Relaxed structures: amorphous As23Se39S38

A learned potential made each cell by melting and quenching, and DFT then relaxed it at 0 K.

A cell of the glass, with its volume free (As22S37Se38), relaxed in r2SCAN+rVV10:
97
Lattice="14.0885 0 0 0 14.0885 0 0 0 14.0885" pbc="T T T"
Se 12.252 9.912 0.044
Se 3.515 8.236 0.113
S 6.728 3.616 0.212
As 11.935 5.442 0.202
Se 11.865 13.687 0.204
Se 9.569 5.118 0.418
Se 5.429 12.245 0.402
As 10.176 2.786 0.502
S 1.298 5.677 0.642
As 0.068 13.044 0.728
S 12.331 3.341 0.976
As 1.279 7.966 1.004
As 3.72 0.583 1.106
As 7.36 13.477 1.432
S 6.179 5.063 1.467
Se 11.089 8.523 1.529
Se 13.778 10.827 1.636
S 4.146 4.855 1.75
Se 1.652 1.625 2.008
S 12.391 6.818 2.021
Se 8.794 11.555 2.003
Se 3.666 12.454 1.972
S 9.237 2.174 2.561
Se 5.435 1.529 2.711
S 0.604 13.922 2.743
Se 6.127 9.641 3.032
S 2.018 8.087 3.133
Se 11.483 13.487 3.346
S 6.431 13.801 3.444
Se 5.119 7.645 3.682
Se 10.863 1.64 3.882
S 9.739 12.225 3.861
As 0.096 8.643 4.237
Se 7.16 6.677 4.356
S 9.797 8.167 4.69
Se 0.505 10.982 4.799
S 12.675 5.349 5.09
S 6.766 10.217 5.069
S 0.032 2.194 5.194
Se 4.746 3.884 5.207
As 3.321 1.235 5.706
Se 0.39 4.285 5.837
As 7.871 8.389 5.897
Se 11.411 9.068 5.857
As 6.477 2.487 6.326
S 2.288 13.362 6.32
Se 1.061 7.989 6.359
S 5.375 0.542 6.484
S 4.727 5.688 6.531
S 11.269 5.458 6.582
As 2.003 10.216 6.551
Se 13.272 1.141 6.906
S 2.525 2.217 7.592
As 11.956 7.372 7.577
Se 10.317 13.805 7.566
Se 2.979 5.728 7.781
S 8.768 10.682 7.911
As 1.289 0.363 8.023
Se 0.592 11.147 8.326
S 8.573 12.676 8.3
S 6.059 3.073 8.488
S 5.3 11.714 8.504
S 7.386 4.642 8.691
Se 9.351 3.77 8.986
Se 9.992 7.677 8.99
As 10.672 10.017 9.072
S 11.849 13.362 9.113
S 3.168 9.067 9.185
Se 5.302 9.667 9.356
Se 3.679 4.997 9.978
As 2.247 10.96 10.083
S 5.016 12.95 10.128
Se 0.49 2.598 10.285
Se 13.372 9.012 10.368
Se 12.425 5.546 10.539
As 6.974 14.034 10.658
Se 1.958 6.209 10.93
As 10.847 0.133 10.975
As 3.649 1.636 11.096
S 11.299 2.393 11.059
S 9.416 3.137 11.186
S 10.215 10.597 11.213
As 7.963 10.703 11.279
As 0.236 4.561 11.627
Se 0.76 10.173 11.805
S 2.263 13.985 11.798
Se 12.635 7.405 11.982
Se 6.494 4.544 12.107
S 12.65 13.539 12.132
Se 5.764 1.274 12.255
S 6.265 6.637 12.423
S 7.786 12.682 12.358
As 0.922 1.569 12.502
Se 8.344 7.618 12.735
S 2.843 2.837 12.867
S 7.633 9.603 13.263
As 3.393 5.839 13.875

A cell of the glass, with its volume free (As24S39Se40), relaxed in r2SCAN+rVV10:
103
Lattice="14.2621 0 0 0 14.2621 0 0 0 14.2621" pbc="T T T"
Se 8.063 1.093 0.159
As 11.822 2.415 0.315
S 14.098 2.413 0.546
S 1.902 5.741 0.539
As 6.471 9.311 0.656
S 12.499 9.269 0.706
S 6.639 5.627 0.908
As 12.675 11.546 0.889
S 6.328 11.583 0.901
Se 3.371 9.827 1.412
S 0.567 11.499 1.498
Se 14.247 0.426 1.561
S 4.994 4.579 1.588
S 12.536 5.294 1.599
Se 3.47 6.069 2.089
As 4.594 11.768 2.273
Se 8.084 0.624 2.433
As 2.25 0.637 2.455
Se 10.002 10.736 2.593
Se 13.127 8.579 2.706
S 11.869 11.874 3.004
As 10.975 5.916 3.124
Se 5.858 0.616 3.275
As 14.145 5.416 3.252
S 2.412 9.232 3.287
As 0.379 10.35 3.487
Se 2.158 2.788 3.599
Se 9.953 3.754 3.685
S 0.03 3.236 4.007
S 7.218 10.069 3.991
As 8.539 11.923 4.082
S 1.998 13.387 4.137
S 6.47 5.483 4.192
S 5.394 10.904 4.28
S 12.525 5.93 4.781
Se 11.857 0.723 5.126
S 7.988 6.265 5.272
As 6.298 1.762 5.388
Se 4.893 4.865 5.603
As 0.929 0.279 5.805
Se 9.364 4.57 5.798
S 3.745 6.819 5.779
Se 0.179 8.423 6.01
S 7.924 0.341 6.056
Se 10.15 9.281 6.083
Se 13.152 13.281 6.051
Se 9.781 11.588 6.164
Se 5.091 8.362 6.436
Se 4.363 1.091 6.63
As 3.917 12.921 6.716
S 1.712 4.394 6.849
S 1.665 9.78 6.938
As 11.5 2.065 7.126
As 13.751 4.257 7.324
S 1.849 13.349 7.513
Se 8.604 8.431 7.627
As 8.439 1.497 7.976
S 13.509 2.12 8.139
As 1.765 6.265 8.123
Se 12.793 10.182 8.201
S 6.409 4.059 8.446
Se 10.515 0.411 8.545
Se 6.032 10.764 8.604
Se 5.045 8.654 8.842
S 4.418 12.259 8.842
As 0.76 9.336 8.947
Se 4.344 3.582 9.035
S 7.009 0.178 9.116
S 14.081 5.56 9.156
As 11.447 7.693 9.201
S 9.548 8.86 9.592
Se 10.664 5.344 9.729
Se 3.483 5.589 9.84
Se 12.154 11.679 9.928
S 7.6 3.744 10.118
S 1.359 11.139 10.178
As 8.401 5.886 10.276
Se 2.223 0.103 10.902
S 0.767 3.231 11.213
As 7.372 0.516 11.319
Se 12.243 8.081 11.45
S 8.577 11.827 11.596
S 5.385 1.563 11.811
S 6.72 12.66 11.827
As 12.454 10.445 11.943
S 2.846 7.697 12.06
Se 13.316 14.127 12.104
S 3.878 9.459 12.152
Se 0.637 10.544 12.162
Se 13.899 4.613 12.496
Se 6.022 9.072 12.547
As 1.061 1.439 12.556
Se 11.719 3.791 12.57
S 8.557 5.993 12.581
Se 3.15 13.05 12.577
As 6.969 4.532 13.203
Se 11.557 0.194 13.596
As 4.551 0.509 13.618
Se 9.336 11.476 13.657
Se 1.417 7.627 13.781
S 2.933 2.049 13.895
S 8.711 3.143 13.914
Se 8.782 9.229 14.046

A cell of the glass, with its volume free (As22S37Se38), relaxed in r2SCAN+rVV10:
97
Lattice="14.0193 0 0 0 14.0193 0 0 0 14.0193" pbc="T T T"
S 8.641 10.272 0.013
S 0.606 7.846 0.243
Se 1.982 0.881 0.276
Se 4.733 9.55 0.509
As 3.975 11.812 0.648
Se 0.537 11.567 0.829
Se 13.408 9.58 1.14
S 10.962 13.242 1.168
S 3.936 6.474 1.357
S 0.04 6.367 1.506
S 8.984 13.309 1.752
S 6.705 4.285 1.934
As 3.345 8.511 2.155
As 8.789 11.131 2.213
S 2.285 11.7 2.213
Se 10.252 7.698 2.332
S 5.446 12.671 2.274
Se 12.043 0.432 2.675
Se 4.048 2.355 2.89
As 5.37 5.751 3.004
S 6.615 11.187 2.975
S 6.477 7.762 3.183
Se 10.427 4.009 3.361
Se 0.424 2.553 3.514
As 9.059 5.952 3.608
As 0.752 6.975 3.645
Se 5.835 1.304 4.029
S 4.753 8.515 3.971
S 11.31 8.74 4.021
As 2.343 1.265 4.229
S 2.298 5.441 4.322
As 9.128 2.309 4.56
S 13.122 5.766 4.569
S 11.847 13.279 4.57
As 0.297 10.511 4.671
Se 6.914 3.087 5.201
As 0.644 4.237 5.276
S 9.847 8.615 5.44
Se 13.838 12.783 5.359
S 2.396 10.827 5.506
As 8.632 11.689 5.544
S 9.773 6.59 5.708
S 7.854 13.685 5.744
S 2.924 2.432 6.121
S 13.512 9.231 6.38
S 6.582 10.727 6.395
As 12.029 2.673 6.69
S 9.742 2.875 6.686
S 2.47 7.736 6.727
Se 5.924 6.996 6.759
S 1.445 1.831 7.412
Se 10.292 11.587 7.366
As 10.094 14.005 7.443
As 2.497 9.904 7.571
S 3.963 6.714 7.658
Se 7.151 9.057 7.651
Se 5.486 0.176 7.96
S 0.282 10.102 8.038
Se 11.793 4.648 8.095
Se 1.956 13.846 8.201
Se 12.284 0.838 8.252
As 7.22 1.701 8.8
Se 13.927 5.213 8.87
Se 8.11 5.318 9.167
Se 10.62 7.858 9.182
As 3.729 0.83 9.527
Se 6.453 10.727 9.518
Se 8.94 0.213 9.572
Se 8.433 7.419 10.083
Se 2.75 4.264 10.3
As 0.474 3.429 10.382
As 4.599 7.98 10.362
Se 11.383 10.719 10.599
Se 2.166 8.329 10.689
S 8.725 3.946 10.785
As 6.133 13.219 10.879
Se 11.852 8.383 11.049
Se 0.96 11.88 10.956
Se 6.37 1.658 11.051
S 3.88 13.151 11.07
Se 10.83 4.354 11.306
Se 5.98 9.64 11.508
S 5.017 6.247 11.752
Se 12.799 11.965 11.895
Se 1.955 10.128 12.186
As 2.933 5.476 12.362
S 0.004 4.216 12.504
S 8.674 11.857 12.808
S 0.226 0.921 12.934
Se 3.657 1.841 12.948
Se 6.69 12.859 13.198
S 13.115 2.544 13.351
As 7.192 4.556 13.736
As 10.443 4.578 13.724
S 3.825 3.857 13.785
Se 8.822 6.373 13.786
S 8.841 2.984 13.92

A cell of the glass, with its volume free (As24S39Se40), relaxed in r2SCAN+rVV10:
103
Lattice="14.3247 0 0 0 14.3247 0 0 0 14.3247" pbc="T T T"
Se 2.631 9.76 0.034
S 6.475 11.429 0.144
S 6.872 7.999 0.321
As 0.319 10.439 0.306
As 12.857 13.433 0.319
Se 5.761 4.952 0.579
S 7.72 12.991 0.571
S 2.305 3.659 0.682
Se 11.474 11.485 0.714
As 4.895 1.801 0.772
As 7.948 9.896 0.974
S 12.505 3.192 1.174
Se 0.54 12.6 1.345
Se 10.822 1.859 1.576
As 7.69 4.306 1.841
Se 3.836 9.624 2.023
S 14.052 9.195 2.083
Se 8.974 6.326 2.151
Se 2.717 0.449 2.444
S 6.499 1.323 2.43
Se 1.46 4.793 2.385
S 3.556 7.466 2.487
Se 12.351 5.041 2.561
As 6.991 13.449 2.691
Se 10.815 8.895 2.83
As 12.432 10.675 2.778
Se 7.122 9.92 3.225
Se 3.686 12.862 3.343
S 10.391 5.122 3.436
Se 9.21 13.654 3.752
S 1.163 3.136 3.864
Se 3.163 2.283 3.996
Se 6.806 4.075 4.105
As 9.314 9.951 4.422
S 2.079 11.814 4.492
As 2.881 7.762 4.617
As 9.261 1.538 4.744
S 11.518 1.691 4.687
S 13.685 13.524 4.714
S 0.864 6.71 4.878
Se 6.211 6.116 5.062
As 13.743 8.445 5.297
Se 3.909 5.721 5.448
S 8.902 8.114 5.618
As 1.439 13.674 5.653
Se 4.902 0.319 6.221
As 12.382 0.298 6.215
S 12.317 7.022 6.301
S 11.378 10.408 6.288
Se 5.321 11.199 6.271
S 13.192 3.837 6.492
S 6.451 13.075 6.552
S 8.909 1.282 6.999
Se 14.101 1.934 7.054
As 7.895 3.336 7.146
Se 9.762 4.915 7.115
As 10.682 8.463 7.087
Se 0.798 9.365 7.092
As 13.781 11.349 7.249
S 1.061 12.94 7.755
Se 6.243 7.99 8.006
S 4.161 1.196 8.12
As 11.581 3.714 8.137
Se 4.826 3.3 8.283
Se 5.347 10.185 8.41
Se 4.384 6.685 8.478
Se 6.962 3.276 9.386
S 12.53 5.405 9.353
S 12.511 9.274 9.437
S 9.116 10.601 9.5
S 13.196 11.201 9.458
S 3.901 12.688 9.63
S 11.855 0.556 9.961
Se 1.223 2.545 10.069
As 2.606 9.587 10.221
Se 9.858 7.318 10.297
As 9.741 1.152 10.647
S 0.808 0.52 10.798
S 9.567 3.321 10.833
As 10.667 9.592 10.807
Se 5.772 13.006 10.794
Se 4.135 6.616 10.907
S 2.561 11.776 10.858
As 7.643 7.792 11.029
S 7.883 10.145 11.063
Se 12.883 4.327 11.23
Se 4.536 8.827 11.507
As 0.402 7.143 11.581
Se 2.582 3.472 11.75
Se 5.172 0.687 11.826
As 13.101 0.746 11.823
S 0.965 9.337 11.753
S 13.169 12.898 12.462
S 12.694 7.886 12.552
Se 11.035 4.763 12.652
S 9.875 0.34 12.822
As 0.884 4.2 13.325
Se 8.475 7.324 13.266
Se 6.066 3.133 13.405
S 1.371 6.421 13.479
S 4.366 0.013 13.798
S 12.039 6.519 13.837
Se 9.216 1.955 14.172

A cell of the glass, with its volume free (As22S37Se38), relaxed in r2SCAN+rVV10:
97
Lattice="13.9772 0 0 0 13.9772 0 0 0 13.9772" pbc="T T T"
S 9.261 4.682 0.419
S 0.562 5.602 0.35
As 1.795 12.55 0.424
S 7.398 13.796 0.475
S 5.926 8.81 0.621
As 2.685 4.759 0.739
Se 0.68 7.763 0.862
Se 0.865 1.821 1.137
S 6.008 2.994 1.058
S 3.703 6.776 1.085
S 11.394 8.685 1.175
S 10.305 0.921 1.421
As 7.868 5.808 1.851
As 11.016 10.894 1.956
S 8.383 0.343 2.158
S 12.968 7.983 2.264
S 13.121 11.673 2.308
S 2.711 1.818 2.362
Se 11.042 2.544 2.678
Se 7.369 3.6 2.69
S 2.029 10.068 3.187
Se 7.522 11.393 3.16
As 8.979 8.581 3.283
S 9.104 6.343 3.693
Se 12.854 1.558 3.79
Se 1.827 4.534 3.848
As 2.525 0.08 3.879
Se 5.008 0.267 3.873
As 4.319 4.497 3.868
Se 5.136 6.825 3.859
Se 3.89 10.113 4.333
S 13.394 11.861 4.324
S 7.193 9.607 4.411
S 1.237 6.582 4.453
Se 9.242 12.455 4.502
S 10.642 9.167 4.762
As 0.439 9.869 4.851
S 3.214 11.697 5.733
Se 1.945 1.44 5.782
S 5.785 0.748 5.883
Se 5.939 7.208 6.039
As 9.431 10.643 6.04
As 12.256 1.29 6.154
Se 4.576 3.95 6.176
S 2.229 7.035 6.153
Se 10.136 2.41 6.407
As 6.765 4.99 6.448
S 11.508 5.77 6.533
S 1.669 10.641 6.607
S 6.76 13.14 6.736
Se 11.248 12.182 6.813
S 13.375 3.028 7.1
S 9.865 6.731 7.272
As 0.898 6.028 7.724
As 2.468 0.013 7.771
As 11.426 3.902 7.852
Se 5.036 10.281 8.003
As 12.34 8.885 8.122
S 0.097 13.428 8.053
Se 5.587 12.509 8.524
Se 10.031 13.252 8.508
S 6.573 5.459 8.639
Se 7.178 1.949 9.093
Se 2.773 5.449 9.115
Se 0.367 7.962 9.065
S 6.588 9.171 9.103
Se 10.521 7.659 9.194
Se 2.758 1.565 9.371
S 13.438 0.586 9.57
As 8.145 4.096 9.612
S 12.595 10.521 9.667
Se 13.969 4.041 10.395
As 11.584 13.381 10.391
As 5.402 2.887 10.501
S 2.293 10.759 10.485
As 1.587 5.683 11.226
As 5.867 9.521 11.22
Se 3.492 12.58 11.288
S 6.97 4.277 11.541
Se 12.036 9.453 11.547
Se 4.335 7.66 11.571
Se 10.509 0.868 11.686
S 7.711 8.376 11.963
Se 12.499 3.816 12.193
S 1.634 9.894 12.193
Se 5.289 1.283 12.317
Se 10.176 10.641 12.335
Se 3.189 4.272 12.358
Se 9.652 5.945 12.617
Se 11.97 6.055 12.756
S 0.37 11.204 13.112
Se 1.5 0.626 13.177
As 7.295 1.933 13.452
Se 3.918 11.878 13.47
As 5.422 6.785 13.573
Se 11.03 12.198 13.845
S 7.851 9.116 13.881

A cell of the glass, with its volume free (As24S39Se40), relaxed in r2SCAN+rVV10:
103
Lattice="14.3834 0 0 0 14.3834 0 0 0 14.3834" pbc="T T T"
Se 12.966 0.514 0.328
As 10.949 1.807 0.517
S 11.682 3.936 0.853
Se 11.571 11.07 0.943
Se 9.657 12.392 0.89
S 0.669 5.053 1.029
Se 5.098 6.977 1.029
S 12.263 7.617 1.316
As 10.41 8.975 1.322
Se 7.353 0.759 1.435
Se 1.911 12.347 1.419
S 1.802 1.471 1.54
Se 8.696 5.707 1.669
As 14.017 1.671 2.203
Se 4.701 10.341 2.426
As 1.569 6.253 2.734
S 10.682 1.854 2.819
As 6.595 6.221 2.761
S 2.599 10.843 2.871
As 2.123 14.181 3.035
S 6.052 11.902 3.13
Se 9.366 13.036 3.155
S 6.227 1.062 3.329
S 14.068 9.509 3.323
As 12.659 7.753 3.54
S 10.294 9.607 3.503
S 11.065 14.38 3.522
Se 7.082 8.4 3.678
S 14.34 14.332 3.676
Se 6.268 3.208 3.837
S 14.073 6.032 3.935
Se 2.703 4.558 4.117
S 8.343 3.596 4.564
Se 9.208 8.004 4.571
S 1.138 3.134 4.668
Se 6.988 11.169 5.078
Se 0.3 9.687 5.419
Se 2.111 8.149 5.536
S 12.577 12.054 5.644
Se 3.964 9.606 5.831
Se 12.204 4.274 5.999
S 7.561 13.102 5.984
Se 5.428 5.807 6.453
Se 1.515 13.03 6.49
S 8.33 3.63 6.62
As 0.362 4.184 6.585
Se 4.481 0.347 6.7
S 11.185 11.172 6.826
Se 12.06 7.832 6.907
As 13.6 13.745 6.998
S 7.683 1.797 7.218
As 6.417 7.828 7.219
As 5.414 2.532 7.424
Se 10.854 0.948 7.457
S 2.803 3.631 7.662
As 3.337 5.772 7.786
S 4.637 9.107 7.857
S 14.229 2.51 8.005
As 12 3.032 8.021
S 12.114 9.776 7.999
Se 6.615 13.137 7.959
As 2.662 14.251 8.223
Se 10.958 6.388 8.5
Se 0.43 7.001 8.51
S 8.588 12.069 8.742
Se 3.206 11.949 8.921
S 13.833 12.797 9.009
Se 1.059 9.276 9.306
S 7.002 7.301 9.373
As 8.623 8.846 9.359
Se 9.81 1.001 9.575
Se 5.672 2.472 9.788
S 4.086 5.828 9.916
Se 13.414 5.997 9.897
As 11.793 12.642 10.066
S 10.375 7.638 10.207
Se 5.066 11.838 10.348
As 3.686 3.68 10.529
S 8.676 12.074 10.715
S 11.473 0.359 10.887
S 0.537 1.589 11.271
S 0.555 9.236 11.408
Se 8.349 9.898 11.508
Se 12.14 3.491 11.739
Se 12.82 9.813 11.758
S 0.953 4.966 12.016
S 12.751 11.994 12.026
S 3.674 0.39 12.136
Se 1.484 14.321 12.329
S 4.87 4.251 12.447
As 4.026 11.456 12.494
Se 7.588 7.16 12.735
Se 4.372 9.048 12.729
As 14.271 3.113 12.864
S 9.069 4.001 12.866
As 11.063 4.988 13.335
As 2.153 5.651 13.814
Se 5.819 12.385 13.778
As 7.482 5.119 14.043
Se 3.535 3.705 14.099
As 6.294 8.68 14.123
As 4.469 0.011 14.231
S 6.143 1.552 14.152
